Relaxed structures: amorphous As27Te59.9Se13.1

A learned potential made each cell by melting and quenching, and set its density. DFT then relaxed only the atoms.

A cell of the glass (As22Se11Te49), relaxed in r2SCAN-D3:
82
Lattice="13.9806 0 0 0 13.9806 0 0 0 13.9806" pbc="T T T"
Te 7.126 9.953 0.383
Te 9.421 6.84 0.511
As 2.806 2.651 0.646
Te 3.717 0.186 0.681
Te 12.743 8.966 0.679
Te 4.505 9.309 0.827
Se 10.344 0.927 0.968
As 9.83 3.311 1.128
Te 5.147 3.691 1.293
Te 1.472 6.159 1.443
Te 5.832 1.016 2.301
Te 0.959 8.728 2.326
Te 0 1.083 2.579
As 11.831 3.901 2.607
Te 11.183 6.474 2.628
As 4.966 7.053 2.729
Se 1.947 2.77 2.915
Te 9.79 10.093 2.868
As 3.969 11.042 2.948
Se 8.377 3.326 3.063
Se 7.382 7.105 3.072
Se 5.871 12.243 3.407
Te 12.779 11.86 3.599
As 7.477 9.384 3.974
As 10.375 3.056 4.448
Te 4.553 4.871 4.558
Te 4.187 8.829 4.56
Te 0.468 5.329 5.019
As 10.897 10.692 5.138
Te 1.118 12.389 5.063
Se 12.104 8.643 5.622
Te 10.322 5.278 5.862
Te 13.234 2.284 6.194
As 6.607 5.322 6.221
Te 8.313 8.856 6.44
Te 1.808 10.109 6.4
Te 7.245 2.798 6.574
Te 2.808 5.975 6.576
Te 11.279 0.415 6.723
Te 8.156 13.086 7.069
As 13.036 5.978 7.237
Te 2.724 2.71 7.281
Te 6.562 10.824 7.331
As 12.621 9.191 7.933
Te 9.506 3.691 8.022
As 12.89 12.788 8.045
Te 4.853 13.612 8.1
As 2.324 0.356 8.291
Se 11.207 11.079 8.359
Te 5.289 5.683 8.501
Te 12.957 3.72 8.606
As 4.809 3.11 8.92
Te 1.102 7.061 8.942
Te 1.53 11.223 9.024
Te 11.023 7.432 9.191
Se 4.511 8.868 9.554
Te 8.377 13.746 9.774
Te 8.522 10.433 10.38
Se 7.935 7.873 10.531
As 5.642 0.168 10.55
Te 12.601 13.569 10.572
As 2.453 9.392 10.658
Te 2.592 0.79 10.987
Te 3.171 3.48 11.014
As 0.128 5.795 11.056
Te 7.497 4.197 11.17
Te 10.893 2.544 11.334
As 12.689 11.089 11.411
As 5.547 11.784 11.395
As 12.378 7.587 11.471
As 5.849 8.343 11.573
Te 5.378 5.791 12.215
Te 3.02 11.528 12.219
Se 10.885 5.997 12.54
Te 10.226 10.872 12.485
As 9.482 0.757 12.734
Te 2.068 6.671 12.776
Te 12.781 3.356 13.142
Te 7.315 2.314 13.279
Se 6.575 12.33 13.512
Te 0.177 0.961 13.793
Te 13.348 11.592 13.923

A cell of the glass (As22Se10Te48), relaxed in r2SCAN-D3:
80
Lattice="13.8621 0 0 0 13.8621 0 0 0 13.8621" pbc="T T T"
Te 1.235 1.387 0.535
As 10.108 6.728 0.543
Te 13.502 10.585 0.559
Te 11.272 12.631 0.76
Te 7.305 12.636 0.871
Se 4.019 7.525 1.192
Te 6.879 9.813 1.278
Te 10.339 1.766 1.396
Te 5.875 4.491 1.497
As 4.909 13.475 1.58
Te 13.492 7.994 1.781
As 4.532 9.574 2.449
Te 2.307 4.234 2.677
Te 0.937 11.929 2.746
Te 10.071 5.27 2.775
Te 6.78 2.293 2.889
Te 12.605 1.87 3.044
Te 7.476 6.13 3.166
Se 10.266 9.893 3.532
Te 10.735 12.375 3.465
Te 13.547 4.522 3.57
Se 4.839 12.302 3.763
Te 2.921 1.906 4.193
As 7.978 9.926 4.257
As 6.95 13.355 4.366
As 1.585 8.808 4.561
Te 4.955 8.064 4.659
Te 13.426 10.627 4.723
As 5.252 2.96 4.945
Se 0.528 6.899 5.638
Te 8.314 7.833 5.893
Se 8.009 11.804 5.903
As 8.863 3.955 6.414
Te 11.39 4.696 6.448
Te 6.159 1.01 6.458
Te 9.437 1.367 6.511
Te 2.188 10.422 6.484
Te 12.271 1.575 6.642
Te 10.988 7.585 6.589
Te 2.605 5.706 6.651
Te 4.963 9.921 6.698
Te 2.477 0.405 6.913
Te 11.004 11.425 7.736
As 1.191 3.977 8.035
Te 5.898 5.974 8.034
As 8.885 10.045 8.562
Te 3.888 12.532 8.681
Te 3.422 2.834 8.809
Te 7.796 4.145 8.834
As 0.273 12.59 8.954
Te 12.198 1.954 9.439
As 7.509 13.384 9.491
Te 6.285 8.269 9.638
Te 2.01 9.019 9.566
As 9.821 7.992 9.708
As 12.334 8.225 9.782
Se 12.467 5.811 9.869
As 1.024 5.547 9.994
As 0.617 0.884 10.176
As 2.038 11.53 10.33
Te 12.08 11.625 10.291
Se 8.306 11.344 10.543
Te 4.326 4.768 10.697
Te 9.062 1.121 10.938
As 5.547 0.069 10.98
Se 0.767 4.082 11.889
Se 5.359 11.722 11.919
Te 6.39 7.128 12.139
Te 1.93 8.129 12.204
Te 9.629 8.852 12.249
As 12.251 8.755 12.294
Te 13.424 0.087 12.495
Te 9.338 4.921 12.647
Te 7.062 1.522 12.852
As 2.96 4.259 12.88
Te 11.305 3.035 12.96
As 4.403 8.693 13.005
Se 3.372 1.868 13.086
As 12.481 6.637 13.639
Te 3.461 12.121 13.596

A cell of the glass (As22Se11Te49), relaxed in r2SCAN-D3:
82
Lattice="13.9806 0 0 0 13.9806 0 0 0 13.9806" pbc="T T T"
Te 8.511 0.202 0.835
As 6.596 7.862 0.758
Te 5.151 5.699 0.906
Te 0.197 6.267 1.238
Se 0.189 12.648 1.291
Te 2.027 8.467 1.43
Te 13.099 10.339 1.444
Te 2.719 1.291 1.845
Te 11.614 1.776 1.841
Te 10.515 11.287 1.97
As 11.62 4.365 2.229
Te 9.022 4.91 2.198
As 9.782 8.828 2.571
Te 2.116 3.802 2.915
Se 4.91 10.699 2.963
Te 1.677 13.245 3.384
Te 12.031 7.827 3.58
Te 7.167 11.635 3.881
Te 6.146 0.353 3.989
As 8.491 1.631 3.961
Te 1.514 9.554 3.956
Se 4.393 7.218 4.122
Te 4.453 3.514 4.448
Te 8.442 8.84 4.833
Te 12.079 13.606 4.805
Te 12.073 3.893 4.853
Te 9.895 6.254 4.898
As 4.023 9.494 4.853
Te 9.371 13.526 5.295
Te 0.209 5.572 5.558
As 5.843 6.272 5.834
Te 8.195 3.355 6.067
Te 3.882 13.369 6.36
As 3.871 4.953 6.545
Te 11.948 8.832 6.941
Te 0.493 11.667 7.227
Te 1.016 1.881 7.305
As 12.443 13.299 7.423
Te 5.976 8.188 7.642
As 5.992 0.134 7.788
As 13.429 6.832 7.808
Se 10.543 11.895 7.935
As 8.556 7.621 7.962
Se 6.942 11.883 8
Te 9.695 2.176 8.068
Te 1.768 8.059 8.072
As 2.024 13.585 8.185
Te 11.66 4.055 8.448
Te 4.867 3.505 8.474
As 11.262 9.957 9.228
As 2.508 2.661 9.375
Se 8.922 9.384 9.542
Te 8.009 5.632 9.607
Se 1.232 4.666 9.736
As 2.824 6.474 10.003
Te 3.556 11.124 10.133
As 5.275 13.954 10.236
Te 12.903 0.527 10.422
As 7.088 12.202 10.393
As 10.331 4.892 10.585
Se 8.712 0.041 10.711
Te 11.917 6.982 10.976
Te 5.087 8.922 11.02
As 6.945 1.677 11.053
Te 13.587 10.519 11.424
Se 1.578 7.361 11.909
Te 11.72 12.503 11.891
Te 5.217 5.194 12.144
Te 1.961 11.722 12.308
Te 0.569 1.425 12.442
Te 3.948 2.765 12.413
Se 7.671 7.389 12.635
Te 13.348 3.857 12.905
As 1.599 5.317 13.195
Te 9.262 9.391 13.212
As 6.294 1.652 13.478
As 10.252 1.806 13.566
Te 11.445 7.563 13.638
Se 9.169 3.921 13.665
Te 4.857 9.689 13.72
Te 4.743 13.527 13.695
Te 7.047 11.866 13.882

A cell of the glass (As22Se11Te49), relaxed in r2SCAN-D3:
82
Lattice="13.9806 0 0 0 13.9806 0 0 0 13.9806" pbc="T T T"
Se 5.009 4.634 0.072
As 3.927 6.844 0.215
Te 2.251 9.529 0.328
As 13.838 8.551 0.786
As 11.105 10.162 0.834
Te 5.927 8.28 1.11
Se 8.987 11.363 1.054
Te 9.99 1.751 1.177
Te 10.553 7.616 1.189
Se 13.928 6.391 1.831
Te 2.331 3.603 2.075
Te 13.88 2.445 2.491
Te 7.649 4.5 2.51
Se 5.418 12.3 2.517
Te 10.381 4.09 2.572
Te 0.058 12.169 2.633
As 7.058 0.083 2.838
As 2.142 6.191 2.776
As 3.497 13.68 2.827
Te 11.206 13.872 2.884
Te 5.057 1.814 3.013
Te 2.185 10.358 2.976
Te 11.976 10.458 3.334
Te 5.056 5.524 4.421
As 5.17 8.183 4.41
Te 8.362 10.409 4.674
Te 11.561 6.688 4.915
Te 7.73 7.755 4.905
Se 1.279 6.098 5.019
As 11.572 1.101 5.213
Se 7.449 13.523 5.203
Te 0.143 1.933 5.279
Te 2.73 12.895 5.418
As 3.02 4.676 5.853
As 4.86 11.219 5.894
Te 7.897 3.55 6.064
Te 11.878 12.754 6.359
As 11.622 4.526 6.46
Se 4.146 8.998 6.47
As 8.714 1.098 6.587
Te 0.367 9.549 6.666
Te 11.722 8.716 6.76
Te 3.933 0.97 6.85
Te 8.835 10.989 7.393
Se 13.641 4.976 7.723
As 6.095 3.244 8.019
Te 3.688 5.829 8.087
As 5.675 12.123 8.13
Se 10.246 5.503 8.219
As 7.379 9 8.263
As 1.804 12.608 8.554
Te 0.559 0.959 8.744
Te 11.972 13.974 8.819
Te 7.314 1.08 8.926
Te 1.461 8.841 9.055
As 3.972 13.584 9.265
As 12.293 6.167 9.367
Se 5.683 10.173 9.55
Te 6.757 5.188 9.709
Te 3.182 3.603 10.014
Te 9.219 8.367 10.136
Te 0.965 11.165 10.6
Te 12.784 3.94 10.734
Te 9.029 4.116 10.78
Te 10.91 10.521 10.856
As 8.67 11.86 10.963
Te 1.689 5.532 11.416
Te 3.707 7.519 11.656
Te 9.619 0.142 11.866
Te 4.338 12.124 11.917
Te 13.533 7.991 12.219
Te 5.752 0.459 12.55
Te 3.297 1.941 12.612
As 11.127 6.927 12.676
Te 7.408 8.516 12.663
Te 1.887 13.504 12.675
Te 13.451 1.374 12.965
Se 7.961 3.096 12.951
As 7.546 11.102 13.094
Te 11.915 13.06 13.081
Te 11.8 4.461 13.302
As 7.32 5.202 13.95

A cell of the glass (As22Se10Te48), relaxed in r2SCAN-D3:
80
Lattice="13.8621 0 0 0 13.8621 0 0 0 13.8621" pbc="T T T"
Te 4.062 4.93 0.027
Te 3.063 11.954 0.029
Te 6.074 11.348 0.181
Te 7.051 2.217 0.255
Te 1.778 2.62 0.338
Te 9.071 10.853 0.425
Te 10.87 4.219 1.004
Te 1.845 8.931 1.021
Te 3.37 0.521 1.449
Se 1.39 6.411 1.584
Te 5.594 9.058 1.618
Te 13.037 12.044 1.764
Te 12.289 0.818 1.911
Te 8.067 5.733 1.91
Te 11.815 8.709 1.971
Te 9.62 0.416 2.488
Te 13.03 6.395 2.885
Te 4.043 3.04 3.379
Te 6.287 0.1 3.526
As 8.448 8.66 3.528
As 5.304 6.649 3.859
As 9.769 6.593 3.916
As 6.834 4.67 3.994
Te 1.325 3.569 4.064
As 12.661 11.091 4.254
As 9.218 2.27 4.378
As 0.686 0.142 4.454
Te 11.591 3.428 4.612
Te 5.344 10.245 4.668
Te 1.272 10.047 4.853
As 7.18 12.115 5.235
As 4.633 1.231 5.284
As 6.801 8.061 5.259
Te 9.615 10.215 5.389
Te 2.597 12.392 5.387
Se 8.438 5.506 5.642
Se 12.658 13.055 5.594
Te 3.52 6.224 5.746
Te 11.481 8.126 5.884
Se 1.216 1.935 5.998
Te 9.402 0.827 6.574
Se 5.907 2.857 6.55
Te 5.869 12.975 7.397
Te 11.686 3.679 7.5
Te 13.532 5.723 7.487
As 4.819 7.268 7.754
As 7.199 1.358 7.945
Te 0.766 9.409 8.158
As 1.958 4.621 8.548
Te 11.549 8.754 8.633
Te 3.326 10.646 8.625
Te 6.473 5.441 8.727
Te 7.443 9.739 8.68
Te 11.474 11.879 8.891
As 0.95 13.529 8.934
Te 3.259 0.935 8.986
Te 8.622 7.244 8.997
Se 3.051 6.627 9.275
Te 11.038 0.709 9.955
Te 5.319 9.833 10.439
As 13.624 1.171 10.615
Te 11.432 4.886 10.658
Se 1.111 4.543 10.817
Te 0.075 8.546 10.855
As 1.672 12.157 10.945
As 10.498 10.752 11.031
Se 3.643 13.477 11.37
As 2.4 2.547 11.527
As 4.492 3.979 11.509
Te 8.882 4.764 11.649
Se 6.05 2.084 11.814
Te 9.959 13.04 12.227
Se 0.037 13.421 12.33
Te 2.697 8.406 12.364
As 12.554 10.219 12.401
Te 12.738 3.651 12.924
Te 9.076 8.287 13.114
As 9.479 2.658 13.188
Te 5.558 7.308 13.2
As 11.691 8.021 13.304

A cell of the glass (As22Se11Te49), relaxed in r2SCAN-D3:
82
Lattice="13.9806 0 0 0 13.9806 0 0 0 13.9806" pbc="T T T"
Te 0.439 3.701 0.097
Te 7.813 2.001 0.675
Te 3.926 12.366 0.698
Te 7.626 8.064 0.934
Te 3.137 9.192 1.062
As 11.676 8.621 1.174
Te 7.017 11.815 1.246
As 8.487 5.673 1.445
Se 1.977 6.92 1.448
Se 11.302 12.72 1.434
Te 11.3 5.93 1.481
Te 0.915 10.833 1.637
Te 0.663 1.616 1.866
Te 9.89 2.373 2.489
Te 5.037 4.69 2.786
Se 13.292 9.315 2.866
Te 9.348 11.899 3.01
Te 4.219 1.771 3.233
Se 3.613 13.048 3.231
As 6.641 0.745 3.483
As 2.823 5.929 3.514
Te 7.556 8.157 3.72
As 12.509 6.066 3.945
Te 0.846 3.008 4.28
Te 10.159 8.978 4.316
As 8.16 2.473 4.517
Te 4.277 7.801 4.571
As 12.359 3.693 4.699
Te 6.82 11.019 4.934
Te 13.302 0.105 5.045
As 2.324 9.531 5.081
Se 10.754 6.649 5.438
Te 11.67 11.787 5.448
Se 9.485 0.82 5.662
Te 5.821 13.551 5.738
Te 1.708 13.009 5.787
Te 0.481 7.88 6.039
Te 7.267 5.222 6.399
Te 4.431 2.268 6.95
Te 4.503 5.035 6.863
Te 13.041 4.382 7.149
Te 3.738 10.369 7.112
As 8.58 11.636 7.154
As 7.93 0.052 7.332
Te 7.892 7.613 7.602
Te 12.273 10.648 7.863
Te 1.871 7.116 8.4
Te 12.144 2.173 8.468
As 1.518 10.691 8.532
Se 6.682 11.022 8.548
As 9.589 2.857 8.641
Te 1.489 13.3 8.572
Te 10.624 12.395 9.307
Te 4.776 1.091 9.538
Te 13.303 7.597 9.527
Se 10.056 4.987 9.627
As 7.877 6.042 9.72
Se 5.285 8.345 10.03
Te 1.06 2.36 10.579
Te 6.705 2.764 10.625
As 9.497 10.322 10.578
Te 9.149 1.303 10.736
Te 4.021 4.513 10.761
As 7.367 11.486 10.809
Te 1.95 10.252 11.115
Te 3.335 7.161 11.242
As 13.043 0.975 11.592
Te 4.207 11.732 11.554
Te 8.83 7.416 11.78
As 2.493 0.587 11.869
As 5.969 9.714 11.894
Te 13.064 6.478 11.973
Se 12.494 10.502 12.201
As 10.194 10.568 12.914
Te 8.569 4.804 12.976
Te 11.967 2.887 13.095
Se 0.521 13.827 13.167
As 10.333 13.013 13.276
As 13.509 8.706 13.436
As 7.878 13.537 13.479
Te 4.199 1.556 13.717
Te 4.226 4.377 13.681
